Relaxed structures: Fm-3m Pt(111) on Cmcm Fe3Al2Si4(010)

11 cells of Pt(111) on 2 of Fe3Al2Si4(010), with [2-31] along [100]; the film is strained by +1.6% and −3.7% in the plane and +1.5% along its normal. The learned potential PET-MAD placed the film on the substrate, for up to three pairs of terminations. DFT then relaxed up to 6 Å on each side of the interface, with the rest of the substrate held and the rest of the film rigid, and the same atoms of each slab alone.

The interface (Al16Fe24Pt66Si32), relaxed in r2SCAN+rVV10:
138
Lattice="7.2413 0 0 0 9.9613 0 0 0 38.4" pbc="T T F"
Al 1.806 1.146 6.893
Al 5.427 1.146 6.893
Al 1.803 3.837 6.895
Al 5.424 3.837 6.895
Fe 3.619 2.492 7.928
Fe 7.24 2.492 7.928
Fe 1.807 6.177 7.947
Fe 5.428 6.177 7.947
Fe 1.808 8.769 7.941
Fe 5.429 8.769 7.941
Si 3.62 0.133 8.238
Si 7.24 0.133 8.238
Si 3.618 4.85 8.24
Si 7.238 4.85 8.24
Si 3.62 7.472 8.713
Si 7.24 7.472 8.713
Si 1.81 2.491 9.274
Si 5.43 2.491 9.274
Si 1.81 5.134 9.941
Si 5.43 5.134 9.941
Si 1.809 9.807 9.938
Si 5.43 9.807 9.938
Fe 3.619 1.243 10.327
Fe 7.239 1.243 10.327
Fe 3.62 3.739 10.328
Fe 7.24 3.739 10.328
Fe 1.81 7.474 10.345
Fe 5.431 7.474 10.345
Al 0 6.086 11.406
Al 3.62 6.086 11.406
Al 3.62 8.861 11.407
Al 7.24 8.861 11.407
Si 1.808 2.491 11.59
Si 5.429 2.491 11.59
Si 1.81 7.471 12.659
Si 5.431 7.471 12.659
Al 3.627 1.073 12.838
Al 7.218 1.069 12.838
Al 0.007 3.904 12.806
Al 3.603 3.897 12.805
Fe 1.785 2.519 13.911
Fe 5.44 2.502 13.917
Fe 3.621 6.268 13.892
Fe 7.231 6.271 13.897
Fe 3.6 8.743 13.969
Fe 0.001 8.752 13.979
Si 5.421 4.893 14.229
Si 1.792 0.171 14.346
Si 1.811 4.932 14.262
Si 5.423 0.142 14.405
Si 5.415 7.497 14.973
Si 1.817 7.571 15.112
Si 3.605 2.515 15.25
Si 7.239 2.506 15.338
Si 3.677 5.194 15.94
Si 7.179 5.17 15.902
Si 0.04 9.799 16.135
Si 3.526 9.761 16.084
Fe 5.403 3.731 16.205
Fe 1.812 3.807 16.226
Fe 1.83 1.353 16.337
Fe 5.385 1.327 16.36
Fe 3.731 7.433 16.409
Fe 7.144 7.465 16.368
Al 1.755 6.141 17.345
Si 3.355 2.72 17.706
Al 5.268 9.061 17.736
Si 0.436 2.618 17.804
Al 5.587 5.636 17.867
Si 0.262 7.869 18.476
Al 2.06 0.564 18.569
Pt 5.5 2.973 18.62
Si 3.631 7.215 18.676
Pt 1.879 4.222 18.865
Pt 5.509 0.492 19.775
Pt 4.13 5.265 19.968
Pt 1.663 6.718 19.984
Pt 5.763 7.483 19.96
Pt 0.415 2.096 20.122
Pt 3.306 2.161 20.065
Pt 6.821 4.84 20.117
Pt 3.367 9.01 20.068
Pt 0.682 9.363 20.189
Pt 6.331 3.24 22.324
Pt 3.722 4.06 22.316
Pt 1.125 5.007 22.305
Pt 5.65 5.924 22.34
Pt 3.081 6.83 22.326
Pt 6.957 0.558 22.393
Pt 4.381 1.393 22.352
Pt 1.77 2.324 22.394
Pt 0.413 7.692 22.369
Pt 5.001 8.687 22.351
Pt 2.321 9.591 22.462
Pt 5.914 1.711 24.648
Pt 0.655 3.52 24.649
Pt 5.262 4.406 24.648
Pt 2.641 5.304 24.617
Pt 7.237 6.211 24.638
Pt 4.612 7.118 24.635
Pt 6.583 8.925 24.646
Pt 1.294 0.799 24.694
Pt 3.291 2.594 24.661
Pt 1.979 8.005 24.668
Pt 3.947 9.836 24.666
Pt 5.487 0.187 26.919
Pt 2.853 1.093 26.919
Pt 0.22 1.998 26.919
Pt 4.828 2.904 26.919
Pt 2.195 3.81 26.919
Pt 6.803 4.715 26.919
Pt 4.17 5.621 26.919
Pt 1.537 6.526 26.919
Pt 6.145 7.432 26.919
Pt 3.512 8.338 26.919
Pt 0.878 9.243 26.919
Pt 7.026 0.485 29.202
Pt 4.393 1.391 29.202
Pt 1.76 2.297 29.202
Pt 6.368 3.202 29.202
Pt 3.735 4.108 29.202
Pt 1.101 5.013 29.202
Pt 5.71 5.919 29.202
Pt 3.076 6.824 29.202
Pt 0.443 7.73 29.202
Pt 5.051 8.636 29.202
Pt 2.418 9.541 29.202
Pt 1.316 0.794 31.526
Pt 5.924 1.7 31.526
Pt 3.291 2.606 31.526
Pt 0.657 3.511 31.526
Pt 5.265 4.417 31.526
Pt 2.632 5.322 31.526
Pt 7.24 6.228 31.526
Pt 4.607 7.133 31.526
Pt 1.974 8.039 31.526
Pt 6.582 8.945 31.526
Pt 3.949 9.85 31.526

The strained slab of Fm-3m Pt(111) alone (Pt66), relaxed in r2SCAN+rVV10:
66
Lattice="7.2413 0 0 0 9.9613 0 0 0 25.6" pbc="T T F"
Pt 5.449 0.21 7.128
Pt 2.816 1.116 7.128
Pt 0.183 2.021 7.128
Pt 4.791 2.927 7.128
Pt 2.158 3.832 7.128
Pt 6.766 4.738 7.128
Pt 4.133 5.644 7.128
Pt 1.5 6.549 7.128
Pt 6.108 7.455 7.128
Pt 3.474 8.36 7.128
Pt 0.841 9.266 7.128
Pt 6.986 0.519 9.426
Pt 4.353 1.424 9.426
Pt 1.72 2.33 9.426
Pt 6.328 3.236 9.426
Pt 3.695 4.141 9.426
Pt 1.062 5.046 9.426
Pt 5.669 5.952 9.426
Pt 3.036 6.858 9.426
Pt 0.403 7.763 9.426
Pt 5.011 8.669 9.426
Pt 2.378 9.575 9.426
Pt 1.286 0.821 11.684
Pt 5.894 1.726 11.683
Pt 3.261 2.632 11.684
Pt 0.628 3.537 11.684
Pt 5.236 4.443 11.684
Pt 2.603 5.349 11.684
Pt 7.211 6.254 11.684
Pt 4.578 7.16 11.684
Pt 1.944 8.066 11.684
Pt 6.553 8.971 11.684
Pt 3.919 9.877 11.684
Pt 5.469 0.212 13.94
Pt 2.836 1.118 13.94
Pt 0.202 2.024 13.94
Pt 4.811 2.929 13.94
Pt 2.177 3.835 13.94
Pt 6.785 4.74 13.94
Pt 4.152 5.646 13.94
Pt 1.519 6.551 13.94
Pt 6.127 7.457 13.94
Pt 3.494 8.363 13.94
Pt 0.861 9.268 13.94
Pt 7.008 0.511 16.223
Pt 4.375 1.416 16.223
Pt 1.742 2.322 16.223
Pt 6.35 3.227 16.223
Pt 3.717 4.133 16.223
Pt 1.084 5.038 16.223
Pt 5.692 5.944 16.223
Pt 3.058 6.85 16.223
Pt 0.425 7.755 16.223
Pt 5.033 8.661 16.223
Pt 2.4 9.566 16.223
Pt 1.298 0.82 18.547
Pt 5.906 1.725 18.547
Pt 3.273 2.631 18.547
Pt 0.639 3.536 18.547
Pt 5.248 4.442 18.547
Pt 2.614 5.348 18.547
Pt 7.223 6.253 18.547
Pt 4.589 7.159 18.547
Pt 1.956 8.064 18.547
Pt 6.564 8.97 18.547
Pt 3.931 9.875 18.547

The interface (Al16Fe24Pt66Si32), relaxed in r2SCAN+rVV10:
138
Lattice="7.2413 0 0 0 9.9613 0 0 0 38.4" pbc="T T F"
Si 0 7.465 7.091
Si 3.62 7.465 7.091
Al 1.809 1.132 7.238
Al 5.429 1.132 7.238
Al 1.805 3.851 7.238
Al 5.426 3.851 7.238
Fe 0.001 2.492 8.277
Fe 3.621 2.492 8.277
Fe 1.806 6.24 8.313
Fe 5.426 6.24 8.313
Fe 1.807 8.706 8.309
Fe 5.428 8.706 8.309
Si 3.62 0.136 8.606
Si 7.24 0.136 8.606
Si 3.619 4.848 8.606
Si 7.239 4.848 8.606
Si 0 7.475 9.409
Si 3.62 7.475 9.409
Si 1.81 2.491 9.636
Si 5.431 2.491 9.636
Si 1.809 5.119 10.325
Si 5.43 5.119 10.325
Si 1.809 9.823 10.325
Si 5.43 9.823 10.325
Fe 3.62 1.246 10.694
Fe 7.24 1.246 10.694
Fe -0.001 3.737 10.696
Fe 3.62 3.737 10.696
Fe 1.81 7.473 10.74
Fe 5.431 7.473 10.74
Al 0 6.062 11.816
Al 3.62 6.062 11.816
Al 3.62 8.885 11.817
Al 7.24 8.885 11.817
Si 1.809 2.492 11.963
Si 5.43 2.492 11.963
Si 1.812 7.473 13.066
Si 5.429 7.477 13.068
Al 3.622 1.099 13.205
Al 7.234 1.093 13.211
Al -0.001 3.889 13.206
Al 3.618 3.876 13.213
Fe 1.752 2.502 14.327
Fe 5.484 2.491 14.326
Fe 3.626 6.23 14.306
Fe 7.232 6.251 14.31
Fe 3.61 8.716 14.291
Fe 7.239 8.736 14.341
Si 1.802 0.14 14.693
Si 5.43 0.127 14.711
Si 5.434 4.844 14.688
Si 1.808 4.872 14.679
Si 1.796 7.494 15.435
Si 5.42 7.472 15.439
Si 3.621 2.454 15.578
Si 7.237 2.381 15.903
Si 7.235 5.209 16.329
Si 3.594 9.758 16.333
Si 3.641 5.176 16.353
Si 0.018 9.844 16.425
Fe 1.911 1.247 16.72
Fe 5.34 1.216 16.727
Fe 5.4 3.717 16.718
Fe 1.791 3.767 16.694
Fe 3.596 7.478 16.726
Fe 7.226 7.485 16.759
Al 5.401 8.877 17.804
Si 3.451 2.666 17.909
Al 1.879 5.986 17.898
Al 5.471 5.981 17.948
Al 1.795 8.902 17.955
Si 7.208 3.446 18.13
Pt 2.768 1.176 19.53
Pt 2.139 4.009 19.513
Pt 5.417 0.549 19.572
Pt 4.879 3.235 19.579
Pt 3.586 8.516 19.581
Pt 6.153 7.618 19.732
Pt 6.837 4.997 19.913
Pt 4.019 5.883 19.888
Pt 0.2 2.187 20.001
Pt 1.472 6.949 20.007
Pt 0.683 9.555 20.004
Pt 4.289 1.686 21.938
Pt 4.955 8.923 22.022
Pt 1.715 2.547 22.145
Pt 3.645 4.36 22.064
Pt 2.357 9.824 22.1
Pt 6.26 3.484 22.183
Pt 1.06 5.271 22.205
Pt 5.616 6.201 22.176
Pt 2.994 7.134 22.228
Pt 6.875 0.794 22.251
Pt 0.323 8.046 22.268
Pt 3.882 0.169 24.348
Pt 5.818 1.984 24.439
Pt 3.233 2.867 24.387
Pt 5.192 4.686 24.43
Pt 4.547 7.42 24.432
Pt 1.251 1.057 24.453
Pt 0.598 3.759 24.452
Pt 2.586 5.575 24.456
Pt 7.178 6.487 24.453
Pt 1.911 8.323 24.479
Pt 6.484 9.232 24.467
Pt 5.422 0.461 26.706
Pt 2.788 1.367 26.706
Pt 0.155 2.272 26.706
Pt 4.763 3.178 26.706
Pt 2.13 4.083 26.706
Pt 6.738 4.989 26.706
Pt 4.105 5.895 26.706
Pt 1.472 6.8 26.706
Pt 6.08 7.706 26.706
Pt 3.447 8.611 26.706
Pt 0.814 9.517 26.706
Pt 6.961 0.759 28.989
Pt 4.328 1.665 28.989
Pt 1.695 2.57 28.989
Pt 6.303 3.476 28.989
Pt 3.67 4.381 28.989
Pt 1.036 5.287 28.989
Pt 5.645 6.193 28.989
Pt 3.011 7.098 28.989
Pt 0.378 8.004 28.989
Pt 4.986 8.909 28.989
Pt 2.353 9.815 28.989
Pt 3.884 0.163 31.312
Pt 1.251 1.068 31.312
Pt 5.859 1.974 31.312
Pt 3.226 2.879 31.312
Pt 0.592 3.785 31.312
Pt 5.2 4.691 31.312
Pt 2.567 5.596 31.312
Pt 7.175 6.502 31.312
Pt 4.542 7.407 31.312
Pt 1.909 8.313 31.312
Pt 6.517 9.219 31.312

The interface (Al16Fe24Pt66Si32), relaxed in r2SCAN+rVV10:
138
Lattice="7.2413 0 0 0 9.9613 0 0 0 38.4" pbc="T T F"
Si 0.001 2.487 6.672
Si 3.621 2.487 6.672
Al 1.808 1.029 7.798
Al 5.428 1.029 7.798
Al 1.807 3.948 7.802
Al 5.428 3.948 7.802
Si 0 7.466 7.83
Si 3.62 7.466 7.83
Fe 3.617 2.491 9.008
Fe 7.238 2.491 9.008
Fe 1.809 8.695 9.048
Fe 5.429 8.695 9.048
Fe 1.807 6.251 9.052
Fe 5.428 6.251 9.052
Si 3.619 0.145 9.35
Si 7.24 0.145 9.35
Si 3.617 4.836 9.351
Si 7.238 4.836 9.351
Si 0 7.475 10.144
Si 3.62 7.475 10.144
Si 1.808 2.492 10.317
Si 5.429 2.492 10.317
Si 1.81 5.109 11.054
Si 5.431 5.109 11.054
Si 1.81 9.831 11.054
Si 5.431 9.831 11.054
Fe 3.62 1.252 11.428
Fe 7.24 1.252 11.428
Fe 0 3.729 11.428
Fe 3.62 3.729 11.428
Fe 1.811 7.472 11.471
Fe 5.431 7.472 11.471
Al 0 6.074 12.532
Al 3.621 6.074 12.532
Al 0 8.868 12.532
Al 3.621 8.868 12.532
Si 1.81 2.49 12.673
Si 5.431 2.49 12.673
Si 1.811 7.468 13.802
Si 5.429 7.474 13.803
Al 3.618 1.1 13.934
Al 7.229 1.096 13.932
Al 0.003 3.886 13.942
Al 3.622 3.885 13.933
Fe 1.811 2.485 15.027
Fe 5.421 2.488 15.028
Fe 0.001 6.204 15.047
Fe 3.623 6.251 15.035
Fe 3.606 8.721 15.05
Fe 7.235 8.673 15.001
Si 1.806 0.122 15.386
Si 5.407 0.109 15.402
Si 5.426 4.848 15.417
Si 1.826 4.853 15.417
Si 5.408 7.446 16.175
Si 1.817 7.464 16.172
Si 3.617 2.47 16.485
Si 7.233 2.528 16.474
Si 0.001 9.762 16.973
Si 0.012 5.082 17.087
Si 3.642 5.181 17.08
Si 3.551 9.837 17.131
Fe 1.686 1.226 17.406
Fe 5.513 1.218 17.393
Fe 1.891 3.738 17.423
Fe 5.364 3.732 17.425
Fe 3.599 7.501 17.538
Fe 7.237 7.45 17.471
Al 5.457 8.976 18.471
Al 1.816 5.933 18.664
Al 5.546 6.006 18.65
Al 1.599 8.982 18.691
Pt 3.602 1.951 18.843
Pt 0.007 2.798 18.876
Pt 2.217 3.892 20.045
Pt 5.776 0.897 20.121
Pt 1.467 1.006 20.133
Pt 5.039 3.728 20.118
Pt 3.62 9.079 20.145
Pt 3.841 6.153 20.294
Pt 7.179 5.255 20.416
Pt 6.2 7.852 20.375
Pt 1.546 7.431 20.524
Pt 7.175 1.053 22.422
Pt 4.526 1.963 22.367
Pt 2.538 0.166 22.468
Pt 1.909 2.806 22.467
Pt 6.541 3.709 22.526
Pt 3.858 4.619 22.506
Pt 5.151 9.249 22.509
Pt 5.831 6.412 22.643
Pt 1.29 5.534 22.68
Pt 3.18 7.443 22.651
Pt 0.472 8.365 22.724
Pt 4.089 0.434 24.782
Pt 1.464 1.312 24.784
Pt 6.069 2.22 24.779
Pt 3.46 3.102 24.793
Pt 4.775 7.67 24.844
Pt 0.831 3.991 24.858
Pt 5.424 4.91 24.859
Pt 2.819 5.827 24.876
Pt 0.162 6.738 24.9
Pt 2.123 8.59 24.878
Pt 6.694 9.521 24.882
Pt 5.645 0.716 27.113
Pt 3.012 1.621 27.113
Pt 0.379 2.527 27.113
Pt 4.987 3.433 27.113
Pt 2.353 4.338 27.113
Pt 6.962 5.244 27.113
Pt 4.328 6.149 27.113
Pt 1.695 7.055 27.113
Pt 6.303 7.96 27.113
Pt 3.67 8.866 27.113
Pt 1.037 9.772 27.113
Pt 2.576 0.108 29.396
Pt 7.185 1.014 29.396
Pt 4.551 1.92 29.396
Pt 1.918 2.825 29.396
Pt 6.526 3.731 29.396
Pt 3.893 4.636 29.396
Pt 1.26 5.542 29.396
Pt 5.868 6.447 29.396
Pt 3.235 7.353 29.396
Pt 0.602 8.259 29.396
Pt 5.21 9.164 29.396
Pt 4.107 0.418 31.72
Pt 1.474 1.323 31.72
Pt 6.082 2.229 31.72
Pt 3.449 3.134 31.72
Pt 0.816 4.04 31.72
Pt 5.424 4.946 31.72
Pt 2.791 5.851 31.72
Pt 0.158 6.757 31.72
Pt 4.766 7.662 31.72
Pt 2.132 8.568 31.72
Pt 6.74 9.473 31.72
